Relaxed structures from a DFT study of a neutral Si atom on Ga's site in clean GaAs(111)B-2×2

They can include metastable forms and reference structures, such as a clean host or a free molecule. Learned potentials proposed many of the starting structures, and made any amorphous part.

A slab (As72Ga59H18Si, net moment 1 μB), relaxed in r2SCAN+rVV10 with the first 45 atoms held:
150
Lattice="13.834 0 0 6.917 11.9806 0 0 0 32.5" pbc="T T F"
H 12.394 0.087 6
H 0.795 1.204 6
H 7.562 2.704 6
H 5.477 4.08 6
H 7.712 5.197 6
H 14.479 6.697 6
H 12.394 8.073 6
H 14.628 9.191 6
H 7.562 10.691 6
As 0 0 6.51
As 6.917 3.994 6.51
As 13.834 7.987 6.51
H 6.917 0 7.4
H 3.458 1.997 7.4
H 10.375 1.997 7.4
H 13.834 3.994 7.4
H 3.459 5.99 7.4
H 10.376 5.99 7.4
H 6.917 7.987 7.4
H 10.376 9.984 7.4
H 17.293 9.984 7.4
Ga 0 0 8.97
Ga 6.917 0 8.97
Ga 3.458 1.997 8.97
Ga 10.375 1.997 8.97
Ga 6.917 3.994 8.97
Ga 13.834 3.994 8.97
Ga 3.459 5.99 8.97
Ga 10.376 5.99 8.97
Ga 6.917 7.987 8.97
Ga 13.834 7.987 8.97
Ga 10.376 9.984 8.97
Ga 17.293 9.984 8.97
As 2.306 0 9.785
As 9.223 0 9.785
As 5.764 1.997 9.785
As 12.681 1.997 9.785
As 2.306 3.994 9.785
As 9.223 3.994 9.785
As 5.764 5.99 9.785
As 12.681 5.99 9.785
As 9.223 7.987 9.785
As 16.14 7.987 9.785
As 5.764 9.984 9.785
As 12.681 9.984 9.785
Ga 2.281 0 12.24
Ga 9.214 0.002 12.204
Ga 5.783 2.013 12.23
Ga 12.697 1.983 12.23
Ga 9.198 3.994 12.241
Ga 16.138 3.994 12.206
Ga 5.783 5.975 12.23
Ga 12.697 6.005 12.23
Ga 9.214 7.986 12.204
Ga 16.115 7.987 12.24
Ga 5.778 10.005 12.232
Ga 12.695 9.964 12.232
As 4.616 0 13.01
As 11.517 0.007 13.022
As 4.611 3.994 13.022
As 11.531 3.994 13.018
As 4.616 7.988 13.01
As 11.517 7.981 13.022
As 8.074 1.988 13.07
As 14.99 2.007 13.062
As 8.074 5.999 13.069
As 14.99 5.98 13.062
As 8.072 9.974 13.062
As 14.989 9.994 13.062
Ga 11.522 0.011 15.448
Ga 4.624 3.994 15.448
Ga 11.522 7.977 15.448
Ga 4.621 -0.001 15.473
Ga 8.066 1.989 15.518
Ga 14.983 2.005 15.508
Ga 11.538 3.994 15.483
Ga 8.066 5.998 15.518
Ga 14.983 5.982 15.508
Ga 4.621 7.988 15.473
Ga 8.065 9.977 15.508
Ga 14.982 9.992 15.508
As 13.81 0 16.28
As 3.474 2.013 16.271
As 10.382 1.996 16.304
As 6.911 3.993 16.313
As 3.474 5.974 16.271
As 10.382 5.991 16.304
As 13.81 7.987 16.28
As 10.391 9.968 16.271
As 17.308 10 16.27
As 13.831 3.994 16.356
As 6.911 7.988 16.356
As 13.828 11.979 16.356
Ga 3.481 2.044 18.709
Ga 3.481 5.944 18.71
Ga 13.78 7.995 18.716
Ga 10.412 9.945 18.709
Ga 17.329 10.023 18.709
Ga 20.697 11.973 18.716
Ga 10.406 1.952 18.752
Ga 6.86 3.994 18.759
Ga 13.833 3.994 18.824
Ga 10.406 6.036 18.752
Ga 6.913 7.989 18.824
Ga 13.83 11.979 18.824
As 2.306 0 19.316
As 16.14 7.987 19.315
As 9.223 3.994 19.466
As 5.749 2.002 19.632
As 12.684 1.981 19.632
As 2.317 3.994 19.632
As 5.749 5.985 19.632
As 12.685 6.006 19.631
As 9.237 7.998 19.621
As 12.676 9.976 19.642
As 19.594 9.992 19.642
As 16.154 11.97 19.62
Ga 2.306 0.001 21.683
Ga 16.141 7.988 21.682
Si 9.221 3.995 21.818
Ga 9.415 0.03 22.096
Ga 12.56 1.845 22.104
Ga 5.693 2.177 22.104
Ga 2.488 3.994 22.121
Ga 5.694 5.81 22.105
Ga 12.561 6.143 22.104
Ga 9.415 7.958 22.096
Ga 12.59 9.827 22.128
Ga 19.508 10.142 22.128
As 4.536 0.015 22.683
As 1.178 1.925 22.68
As 8.133 2.103 22.741
As 11.404 3.994 22.741
As 8.132 5.885 22.744
As 15.013 6.063 22.68
As 18.37 7.973 22.682
As 15.037 9.927 22.679
As 8.121 10.042 22.68
As 11.525 0.003 23.286
As 4.613 3.993 23.287
As 11.524 7.984 23.286
As 3.74 0.012 25
As 1.577 1.234 24.997
As 15.411 6.754 24.997
As 17.574 7.975 24.999
As 15.435 9.238 24.996
As 8.517 10.731 24.998
As 8.534 2.783 25.233
As 10.623 3.993 25.23
As 8.53 5.196 25.238

A slab (As72Ga59H18Si, net moment 1 μB), relaxed in r2SCAN+rVV10 with the first 45 atoms held:
150
Lattice="13.834 0 0 6.917 11.9806 0 0 0 32.5" pbc="T T F"
H 12.394 0.087 6
H 0.795 1.204 6
H 7.562 2.704 6
H 5.477 4.08 6
H 7.712 5.197 6
H 14.479 6.697 6
H 12.394 8.073 6
H 14.628 9.191 6
H 7.562 10.691 6
As 0 0 6.51
As 6.917 3.994 6.51
As 13.834 7.987 6.51
H 6.917 0 7.4
H 3.458 1.997 7.4
H 10.375 1.997 7.4
H 13.834 3.994 7.4
H 3.459 5.99 7.4
H 10.376 5.99 7.4
H 6.917 7.987 7.4
H 10.376 9.984 7.4
H 17.293 9.984 7.4
Ga 0 0 8.97
Ga 6.917 0 8.97
Ga 3.458 1.997 8.97
Ga 10.375 1.997 8.97
Ga 6.917 3.994 8.97
Ga 13.834 3.994 8.97
Ga 3.459 5.99 8.97
Ga 10.376 5.99 8.97
Ga 6.917 7.987 8.97
Ga 13.834 7.987 8.97
Ga 10.376 9.984 8.97
Ga 17.293 9.984 8.97
As 2.306 0 9.785
As 9.223 0 9.785
As 5.764 1.997 9.785
As 12.681 1.997 9.785
As 2.306 3.994 9.785
As 9.223 3.994 9.785
As 5.764 5.99 9.785
As 12.681 5.99 9.785
As 9.223 7.987 9.785
As 16.14 7.987 9.785
As 5.764 9.984 9.785
As 12.681 9.984 9.785
Ga 2.281 0 12.24
Ga 9.214 0.002 12.204
Ga 5.783 2.013 12.23
Ga 12.697 1.983 12.23
Ga 9.198 3.994 12.242
Ga 16.137 3.994 12.206
Ga 5.783 5.975 12.23
Ga 12.697 6.005 12.23
Ga 9.214 7.986 12.204
Ga 16.115 7.987 12.24
Ga 5.778 10.005 12.232
Ga 12.695 9.964 12.232
As 4.616 0 13.01
As 11.517 0.007 13.022
As 4.611 3.994 13.022
As 11.531 3.994 13.018
As 4.616 7.988 13.01
As 11.517 7.981 13.022
As 8.073 1.988 13.07
As 14.99 2.007 13.062
As 8.074 5.999 13.07
As 14.99 5.98 13.063
As 8.072 9.974 13.063
As 14.989 9.994 13.062
Ga 11.522 0.012 15.448
Ga 4.624 3.994 15.448
Ga 11.522 7.977 15.448
Ga 4.621 0 15.473
Ga 8.065 1.989 15.518
Ga 14.984 2.005 15.508
Ga 11.538 3.994 15.484
Ga 8.066 5.998 15.518
Ga 14.984 5.982 15.509
Ga 4.621 7.988 15.473
Ga 8.065 9.977 15.508
Ga 14.982 9.991 15.508
As 13.81 0 16.28
As 3.474 2.013 16.271
As 10.382 1.996 16.305
As 6.91 3.994 16.314
As 3.474 5.974 16.271
As 10.382 5.991 16.305
As 13.81 7.987 16.28
As 10.391 9.968 16.27
As 17.308 10 16.27
As 13.831 3.994 16.356
As 6.911 7.989 16.356
As 13.828 11.979 16.356
Ga 3.483 2.044 18.71
Ga 3.483 5.944 18.71
Ga 13.78 7.995 18.716
Ga 10.412 9.945 18.708
Ga 17.329 10.024 18.708
Ga 20.697 11.973 18.716
Ga 6.913 -0.001 18.824
Ga 10.405 1.952 18.753
Ga 6.86 3.994 18.759
Ga 13.834 3.994 18.824
Ga 10.406 6.036 18.753
Ga 6.913 7.989 18.824
As 2.306 0.001 19.314
As 16.14 7.987 19.314
As 9.222 3.994 19.465
As 5.75 2.002 19.634
As 12.684 1.981 19.632
As 2.318 3.994 19.632
As 5.75 5.985 19.634
As 12.684 6.006 19.632
As 9.236 7.998 19.62
As 12.676 9.976 19.642
As 19.593 9.992 19.642
As 16.154 11.97 19.62
Ga 2.307 0 21.681
Ga 16.141 7.989 21.681
Si 9.212 3.995 21.819
Ga 9.413 0.033 22.095
Ga 12.562 1.841 22.104
Ga 5.697 2.178 22.108
Ga 2.49 3.994 22.121
Ga 5.697 5.81 22.108
Ga 12.562 6.146 22.104
Ga 9.413 7.955 22.095
Ga 12.589 9.826 22.128
Ga 19.507 10.142 22.128
As 4.536 0.015 22.682
As 1.179 1.925 22.68
As 11.402 3.994 22.73
As 15.014 6.064 22.679
As 18.37 7.972 22.682
As 15.038 9.928 22.678
As 8.121 10.041 22.677
As 8.134 2.104 22.752
As 8.134 5.884 22.754
As 11.523 0.002 23.288
As 4.613 3.993 23.289
As 11.522 7.984 23.288
As 3.739 0.012 24.998
As 1.576 1.234 24.996
As 15.41 6.754 24.996
As 17.573 7.976 24.998
As 15.434 9.239 24.995
As 8.517 10.73 24.995
As 10.67 3.993 25.208
As 8.574 2.788 25.251
As 8.573 5.195 25.253

A slab (As72Ga59H18Si, net moment 1 μB), relaxed in r2SCAN+rVV10 with the first 45 atoms held:
150
Lattice="13.834 0 0 6.917 11.9806 0 0 0 32.5" pbc="T T F"
H 12.394 0.087 6
H 0.795 1.204 6
H 7.562 2.704 6
H 5.477 4.08 6
H 7.712 5.197 6
H 14.479 6.697 6
H 12.394 8.073 6
H 14.628 9.191 6
H 7.562 10.691 6
As 0 0 6.51
As 6.917 3.994 6.51
As 13.834 7.987 6.51
H 6.917 0 7.4
H 3.458 1.997 7.4
H 10.375 1.997 7.4
H 13.834 3.994 7.4
H 3.459 5.99 7.4
H 10.376 5.99 7.4
H 6.917 7.987 7.4
H 10.376 9.984 7.4
H 17.293 9.984 7.4
Ga 0 0 8.97
Ga 6.917 0 8.97
Ga 3.458 1.997 8.97
Ga 10.375 1.997 8.97
Ga 6.917 3.994 8.97
Ga 13.834 3.994 8.97
Ga 3.459 5.99 8.97
Ga 10.376 5.99 8.97
Ga 6.917 7.987 8.97
Ga 13.834 7.987 8.97
Ga 10.376 9.984 8.97
Ga 17.293 9.984 8.97
As 2.306 0 9.785
As 9.223 0 9.785
As 5.764 1.997 9.785
As 12.681 1.997 9.785
As 2.306 3.994 9.785
As 9.223 3.994 9.785
As 5.764 5.99 9.785
As 12.681 5.99 9.785
As 9.223 7.987 9.785
As 16.14 7.987 9.785
As 5.764 9.984 9.785
As 12.681 9.984 9.785
Ga 2.281 0 12.242
Ga 9.213 0.001 12.206
Ga 5.783 2.012 12.23
Ga 12.698 1.983 12.23
Ga 9.198 3.992 12.241
Ga 16.135 3.995 12.205
Ga 5.784 5.975 12.229
Ga 12.697 6.005 12.23
Ga 9.214 7.986 12.204
Ga 16.114 7.987 12.241
Ga 5.78 10.004 12.232
Ga 12.697 9.966 12.23
As 4.616 -0.001 13.011
As 11.518 0.006 13.019
As 4.608 3.993 13.014
As 11.531 3.993 13.016
As 4.616 7.987 13.009
As 11.518 7.984 13.017
As 8.073 1.988 13.073
As 14.992 2.008 13.065
As 8.074 5.998 13.069
As 14.989 5.981 13.065
As 8.073 9.973 13.066
As 14.988 9.993 13.067
Ga 11.523 0.014 15.443
Ga 4.621 3.991 15.436
Ga 11.523 7.98 15.44
Ga 8.067 1.991 15.524
Ga 14.986 2.007 15.513
Ga 11.534 3.993 15.481
Ga 8.072 5.993 15.518
Ga 14.98 5.984 15.513
Ga 4.622 7.99 15.471
Ga 8.069 9.975 15.514
Ga 14.979 9.988 15.515
Ga 11.54 11.977 15.475
As 13.812 0.001 16.277
As 3.48 2.012 16.273
As 10.385 1.992 16.304
As 6.897 3.996 16.308
As 3.477 5.973 16.265
As 10.391 5.999 16.296
As 13.804 7.984 16.291
As 10.394 9.967 16.279
As 17.309 10.001 16.266
As 13.827 3.994 16.356
As 6.912 7.981 16.354
As 13.829 11.978 16.361
Ga 13.786 0.007 18.71
Ga 3.503 2.04 18.712
Ga 3.461 5.942 18.702
Ga 10.397 6.022 18.742
Ga 13.758 7.979 18.731
Ga 10.413 9.939 18.722
Ga 17.327 10.033 18.701
Ga 10.393 1.975 18.754
Ga 6.894 3.971 18.751
Ga 13.816 3.995 18.824
Ga 6.938 8.002 18.819
Ga 13.838 11.971 18.83
As 2.314 0.003 19.314
As 16.131 7.991 19.293
As 9.222 4.006 19.443
As 12.679 1.981 19.633
As 2.311 3.986 19.608
As 5.748 5.984 19.62
As 9.244 7.991 19.633
As 19.6 9.996 19.618
As 16.16 11.973 19.623
As 5.768 1.996 19.653
As 12.669 5.992 19.669
As 12.679 9.973 19.661
Ga 2.327 0.024 21.68
Ga 16.125 7.957 21.653
Ga 9.141 4.079 21.844
Si 5.774 5.904 22.027
Ga 12.581 1.86 22.109
Ga 5.738 2.155 22.138
Ga 2.497 4.017 22.079
Ga 9.335 7.934 22.121
Ga 19.556 10.161 22.092
Ga 16.333 11.979 22.1
Ga 12.558 6.124 22.166
Ga 12.586 9.808 22.152
As 18.398 7.944 22.599
As 4.538 0.023 22.707
As 1.214 1.947 22.68
As 8.146 2.038 22.747
As 11.42 3.974 22.748
As 15.021 6.053 22.68
As 15.064 9.885 22.693
As 8.141 10.075 22.672
As 7.995 5.974 22.924
As 4.689 4.124 23.16
As 11.478 7.975 23.296
As 18.46 11.964 23.274
As 17.68 7.865 24.946
As 3.732 0.013 25.02
As 1.585 1.264 25.002
As 15.49 6.7 24.99
As 15.566 9.179 24.994
As 8.494 10.761 24.996
As 8.693 2.419 25.145
As 10.84 3.649 25.145
As 8.743 4.817 25.473

A slab (As72Ga59H18Si), relaxed in r2SCAN+rVV10 with the first 45 atoms held:
150
Lattice="13.834 0 0 6.917 11.9806 0 0 0 32.5" pbc="T T F"
H 12.394 0.087 6
H 0.795 1.204 6
H 7.562 2.704 6
H 5.477 4.08 6
H 7.712 5.197 6
H 14.479 6.697 6
H 12.394 8.073 6
H 14.628 9.191 6
H 7.562 10.691 6
As 0 0 6.51
As 6.917 3.994 6.51
As 13.834 7.987 6.51
H 6.917 0 7.4
H 3.458 1.997 7.4
H 10.375 1.997 7.4
H 13.834 3.994 7.4
H 3.459 5.99 7.4
H 10.376 5.99 7.4
H 6.917 7.987 7.4
H 10.376 9.984 7.4
H 17.293 9.984 7.4
Ga 0 0 8.97
Ga 6.917 0 8.97
Ga 3.458 1.997 8.97
Ga 10.375 1.997 8.97
Ga 6.917 3.994 8.97
Ga 13.834 3.994 8.97
Ga 3.459 5.99 8.97
Ga 10.376 5.99 8.97
Ga 6.917 7.987 8.97
Ga 13.834 7.987 8.97
Ga 10.376 9.984 8.97
Ga 17.293 9.984 8.97
As 2.306 0 9.785
As 9.223 0 9.785
As 5.764 1.997 9.785
As 12.681 1.997 9.785
As 2.306 3.994 9.785
As 9.223 3.994 9.785
As 5.764 5.99 9.785
As 12.681 5.99 9.785
As 9.223 7.987 9.785
As 16.14 7.987 9.785
As 5.764 9.984 9.785
As 12.681 9.984 9.785
Ga 2.279 0 12.241
Ga 9.213 0.004 12.207
Ga 5.777 2.012 12.229
Ga 12.696 1.983 12.228
Ga 9.199 3.995 12.243
Ga 16.136 3.995 12.208
Ga 5.777 5.978 12.229
Ga 12.696 6.007 12.228
Ga 9.212 7.986 12.207
Ga 16.113 7.989 12.241
Ga 5.778 10.002 12.228
Ga 12.695 9.968 12.228
As 4.614 0 13.012
As 11.518 0.003 13.017
As 4.612 3.995 13.03
As 11.532 3.995 13.014
As 4.614 7.99 13.012
As 11.518 7.987 13.017
As 8.065 1.995 13.076
As 14.988 2.009 13.065
As 8.065 5.995 13.077
As 14.988 5.981 13.065
As 8.069 9.974 13.066
As 14.987 9.996 13.065
Ga 11.53 7.996 15.439
Ga 18.447 11.977 15.44
Ga 8.076 1.969 15.526
Ga 14.971 2.008 15.511
Ga 4.588 3.997 15.456
Ga 11.539 3.996 15.477
Ga 8.075 6.024 15.527
Ga 14.972 5.985 15.511
Ga 4.615 7.995 15.475
Ga 8.068 9.986 15.512
Ga 14.984 9.988 15.512
Ga 11.532 11.979 15.475
As 13.809 0.002 16.293
As 3.464 2.008 16.276
As 10.394 1.985 16.282
As 6.896 3.995 16.333
As 3.464 5.985 16.277
As 10.394 6.008 16.282
As 13.809 7.99 16.292
As 10.388 9.973 16.285
As 17.304 10.001 16.285
As 13.825 3.997 16.369
As 6.906 7.999 16.364
As 13.823 11.975 16.363
Ga 13.773 0.006 18.736
Ga 10.383 1.935 18.722
Ga 3.47 2.07 18.713
Si 6.866 4.003 18.725
Ga 3.469 5.933 18.715
Ga 10.381 6.065 18.72
Ga 13.772 7.997 18.735
Ga 10.405 9.959 18.73
Ga 17.322 10.022 18.73
Ga 6.932 0.007 18.83
Ga 13.814 3.999 18.843
Ga 6.931 7.991 18.831
As 9.164 4 19.345
As 16.141 7.982 19.35
As 2.309 0.021 19.35
As 5.78 2.067 19.63
As 5.776 5.936 19.637
As 12.649 1.995 19.657
As 16.137 4.001 19.656
As 12.65 6.007 19.653
As 9.236 8.009 19.658
As 12.672 9.997 19.662
As 19.59 9.986 19.658
As 16.153 11.973 19.66
Ga 2.302 0.013 21.723
Ga 9.181 3.998 21.74
Ga 16.135 7.985 21.722
Ga 12.581 1.849 22.146
Ga 2.467 4 22.149
Ga 12.579 6.156 22.142
Ga 5.681 2.174 22.168
Ga 5.682 5.833 22.172
Ga 9.396 8.006 22.153
Ga 12.594 9.845 22.153
Ga 19.51 10.141 22.151
Ga 16.313 11.975 22.155
As 4.531 0.019 22.711
As 1.182 1.935 22.717
As 8.105 2.061 22.743
As 11.426 4.001 22.697
As 8.106 5.937 22.737
As 15.015 6.065 22.72
As 18.364 7.985 22.711
As 15.028 9.91 22.726
As 8.11 10.07 22.73
As 11.525 0.003 23.309
As 4.594 4.002 23.316
As 11.524 8 23.308
As 10.658 4.004 25.043
As 3.729 0.041 25.057
As 1.583 1.262 25.06
As 8.518 2.769 25.075
As 8.52 5.241 25.072
As 15.417 6.745 25.059
As 17.563 7.969 25.056
As 15.43 9.216 25.064
As 8.514 10.771 25.066

A slab (As72Ga59H18Si), relaxed in r2SCAN+rVV10 with the first 45 atoms held:
150
Lattice="13.834 0 0 6.917 11.9806 0 0 0 32.5" pbc="T T F"
H 12.394 0.087 6
H 0.795 1.204 6
H 7.562 2.704 6
H 5.477 4.08 6
H 7.712 5.197 6
H 14.479 6.697 6
H 12.394 8.073 6
H 14.628 9.191 6
H 7.562 10.691 6
As 0 0 6.51
As 6.917 3.994 6.51
As 13.834 7.987 6.51
H 6.917 0 7.4
H 3.458 1.997 7.4
H 10.375 1.997 7.4
H 13.834 3.994 7.4
H 3.459 5.99 7.4
H 10.376 5.99 7.4
H 6.917 7.987 7.4
H 10.376 9.984 7.4
H 17.293 9.984 7.4
Ga 0 0 8.97
Ga 6.917 0 8.97
Ga 3.458 1.997 8.97
Ga 10.375 1.997 8.97
Ga 6.917 3.994 8.97
Ga 13.834 3.994 8.97
Ga 3.459 5.99 8.97
Ga 10.376 5.99 8.97
Ga 6.917 7.987 8.97
Ga 13.834 7.987 8.97
Ga 10.376 9.984 8.97
Ga 17.293 9.984 8.97
As 2.306 0 9.785
As 9.223 0 9.785
As 5.764 1.997 9.785
As 12.681 1.997 9.785
As 2.306 3.994 9.785
As 9.223 3.994 9.785
As 5.764 5.99 9.785
As 12.681 5.99 9.785
As 9.223 7.987 9.785
As 16.14 7.987 9.785
As 5.764 9.984 9.785
As 12.681 9.984 9.785
Ga 9.213 0.003 12.203
Ga 5.778 2.012 12.227
Ga 12.695 1.984 12.227
Ga 9.196 3.999 12.246
Ga 16.13 3.994 12.203
Ga 5.777 5.975 12.229
Ga 12.696 6.007 12.227
Ga 9.215 7.989 12.205
Ga 16.119 7.988 12.245
Ga 5.777 10.002 12.229
Ga 12.697 9.97 12.227
Ga 9.196 11.978 12.246
As 4.615 0 13.012
As 11.519 0.002 13.016
As 4.602 3.994 13.016
As 11.532 3.995 13.012
As 4.625 7.988 13.026
As 11.52 7.989 13.016
As 8.069 1.989 13.066
As 14.987 2.007 13.065
As 8.065 6.011 13.08
As 14.988 5.982 13.066
As 8.065 9.966 13.08
As 14.988 9.995 13.065
Ga 11.523 0.006 15.436
Ga 4.606 3.992 15.437
Ga 11.53 7.989 15.437
Ga 4.622 0.011 15.475
Ga 8.069 1.983 15.512
Ga 14.985 2.016 15.512
Ga 11.539 3.988 15.475
Ga 8.076 5.979 15.532
Ga 14.972 5.985 15.512
Ga 18.426 7.99 15.495
Ga 8.077 10.001 15.532
Ga 14.971 9.995 15.512
As 13.807 0.012 16.288
As 3.471 2.014 16.286
As 10.389 1.984 16.287
As 6.89 3.987 16.288
As 3.465 5.973 16.279
As 10.397 6.003 16.279
As 13.807 7.99 16.296
As 10.397 9.975 16.279
As 17.298 10.007 16.278
As 6.908 0.003 16.368
As 13.825 3.996 16.368
As 6.909 7.99 16.417
Ga 13.799 0.003 18.723
Ga 10.406 1.944 18.732
Ga 3.49 2.062 18.73
Ga 6.883 4.002 18.723
Ga 3.472 5.974 18.717
Ga 10.385 6.021 18.716
Ga 13.758 7.993 18.737
Ga 10.384 9.965 18.717
Ga 17.307 10.014 18.716
Ga 6.911 0.005 18.841
Ga 13.828 3.998 18.841
Si 6.913 7.992 18.831
As 2.309 0.021 19.361
As 9.226 3.987 19.363
As 16.119 7.994 19.359
As 5.781 6.036 19.637
As 9.175 7.993 19.632
As 5.781 9.949 19.635
As 5.76 2.03 19.658
As 12.676 1.975 19.661
As 2.325 4.016 19.653
As 12.651 6.008 19.658
As 12.65 9.978 19.661
As 16.159 11.972 19.654
Ga 2.306 0.014 21.735
Ga 9.223 3.986 21.737
Ga 16.121 7.991 21.733
Ga 9.387 -0.001 22.145
Ga 5.68 2.16 22.149
Ga 2.471 4.009 22.144
Ga 12.581 6.144 22.149
Ga 12.598 1.85 22.151
Ga 5.693 5.877 22.174
Ga 9.352 7.993 22.171
Ga 12.582 9.844 22.151
Ga 19.524 10.113 22.173
As 4.528 0.014 22.733
As 1.195 1.938 22.731
As 8.109 2.066 22.74
As 11.445 3.993 22.735
As 8.114 5.913 22.743
As 15.014 6.068 22.735
As 18.345 7.994 22.74
As 15.016 9.918 22.73
As 8.112 10.071 22.748
As 4.612 4.017 23.278
As 11.503 7.994 23.281
As 18.445 11.973 23.279
As 3.738 0.024 25.072
As 1.598 1.262 25.074
As 8.515 2.755 25.082
As 10.654 3.991 25.076
As 8.513 5.223 25.089
As 15.405 6.763 25.074
As 17.548 7.996 25.078
As 15.407 9.233 25.071
As 8.512 10.773 25.089

A slab (As72Ga59H18Si), relaxed in r2SCAN+rVV10 with the first 45 atoms held:
150
Lattice="13.834 0 0 6.917 11.9806 0 0 0 32.5" pbc="T T F"
H 12.394 0.087 6
H 0.795 1.204 6
H 7.562 2.704 6
H 5.477 4.08 6
H 7.712 5.197 6
H 14.479 6.697 6
H 12.394 8.073 6
H 14.628 9.191 6
H 7.562 10.691 6
As 0 0 6.51
As 6.917 3.994 6.51
As 13.834 7.987 6.51
H 6.917 0 7.4
H 3.458 1.997 7.4
H 10.375 1.997 7.4
H 13.834 3.994 7.4
H 3.459 5.99 7.4
H 10.376 5.99 7.4
H 6.917 7.987 7.4
H 10.376 9.984 7.4
H 17.293 9.984 7.4
Ga 0 0 8.97
Ga 6.917 0 8.97
Ga 3.458 1.997 8.97
Ga 10.375 1.997 8.97
Ga 6.917 3.994 8.97
Ga 13.834 3.994 8.97
Ga 3.459 5.99 8.97
Ga 10.376 5.99 8.97
Ga 6.917 7.987 8.97
Ga 13.834 7.987 8.97
Ga 10.376 9.984 8.97
Ga 17.293 9.984 8.97
As 2.306 0 9.785
As 9.223 0 9.785
As 5.764 1.997 9.785
As 12.681 1.997 9.785
As 2.306 3.994 9.785
As 9.223 3.994 9.785
As 5.764 5.99 9.785
As 12.681 5.99 9.785
As 9.223 7.987 9.785
As 16.14 7.987 9.785
As 5.764 9.984 9.785
As 12.681 9.984 9.785
Ga 2.286 0.012 12.238
Ga 5.775 2.01 12.225
Ga 12.698 1.978 12.224
Ga 9.212 3.973 12.248
Ga 16.121 3.997 12.204
Ga 5.749 5.98 12.233
Ga 12.699 6.007 12.225
Ga 9.227 8.015 12.212
Ga 16.106 7.99 12.238
Ga 12.698 9.98 12.225
Ga 19.608 10.005 12.225
Ga 16.134 11.975 12.203
As 4.614 0.003 13.019
As 11.519 0.003 13.021
As 4.596 3.991 13.013
As 11.539 3.994 13.01
As 11.527 7.992 13.014
As 18.442 7.996 13.01
As 8.067 1.983 13.063
As 14.985 2.009 13.07
As 8.066 6.004 13.105
As 14.986 5.984 13.071
As 8.068 9.986 13.063
As 14.985 9.996 13.07
Ga 4.596 4.021 15.432
Ga 11.508 8.01 15.433
Ga 18.448 11.97 15.445
Ga 4.623 0.018 15.484
Ga 8.091 1.992 15.507
Ga 14.98 2.011 15.521
Ga 11.52 3.976 15.469
Si 8.062 6.003 15.503
Ga 14.966 5.986 15.521
Ga 4.602 7.971 15.468
Ga 8.09 9.978 15.506
Ga 14.978 9.997 15.521
As 3.481 2.031 16.292
As 10.397 1.972 16.297
As 6.92 4.046 16.277
As 3.457 5.981 16.298
As 10.328 6.007 16.27
As 6.934 7.943 16.346
As 13.788 7.988 16.301
As 10.396 9.986 16.298
As 17.312 9.99 16.293
As 20.731 11.968 16.3
As 6.912 0.022 16.374
As 13.807 4.001 16.375
Ga 13.779 0.003 18.746
Ga 10.403 1.948 18.748
Ga 3.481 2.061 18.74
Ga 3.471 5.952 18.748
Ga 13.766 7.997 18.747
Ga 10.402 9.954 18.748
Ga 17.314 10.034 18.74
Ga 6.871 4.024 18.762
Ga 10.373 6.048 18.756
Ga 6.915 0.011 18.852
Ga 13.821 3.998 18.853
Ga 6.925 7.969 18.869
As 2.304 0.015 19.35
As 9.224 3.994 19.36
As 16.128 7.996 19.351
As 5.757 2.026 19.643
As 12.656 6.008 19.646
As 19.592 9.989 19.641
As 9.232 0.004 19.66
As 12.671 1.987 19.665
As 16.14 4.003 19.66
As 5.741 5.986 19.674
As 9.235 8.005 19.671
As 12.67 9.986 19.666
Ga 2.301 0.007 21.724
Ga 9.216 3.996 21.737
Ga 16.127 7.99 21.725
Ga 5.675 2.167 22.147
Ga 12.579 6.152 22.149
Ga 19.51 10.136 22.146
Ga 9.392 0.005 22.154
Ga 12.589 1.846 22.158
Ga 2.47 4.004 22.155
Ga 5.669 5.844 22.173
Ga 9.39 7.996 22.17
Ga 12.587 9.839 22.16
As 4.526 0.013 22.718
As 1.191 1.932 22.723
As 8.106 2.072 22.736
As 11.441 3.998 22.729
As 8.107 5.924 22.731
As 15.015 6.068 22.729
As 18.352 7.994 22.725
As 15.023 9.918 22.724
As 8.108 10.066 22.733
As 4.599 3.997 23.314
As 11.523 7.994 23.315
As 18.442 11.978 23.303
As 3.736 0.021 25.052
As 1.592 1.257 25.058
As 8.505 2.767 25.07
As 10.651 4 25.062
As 8.509 5.239 25.066
As 15.417 6.766 25.064
As 17.562 8 25.057
As 15.418 9.237 25.06
As 8.508 10.766 25.066
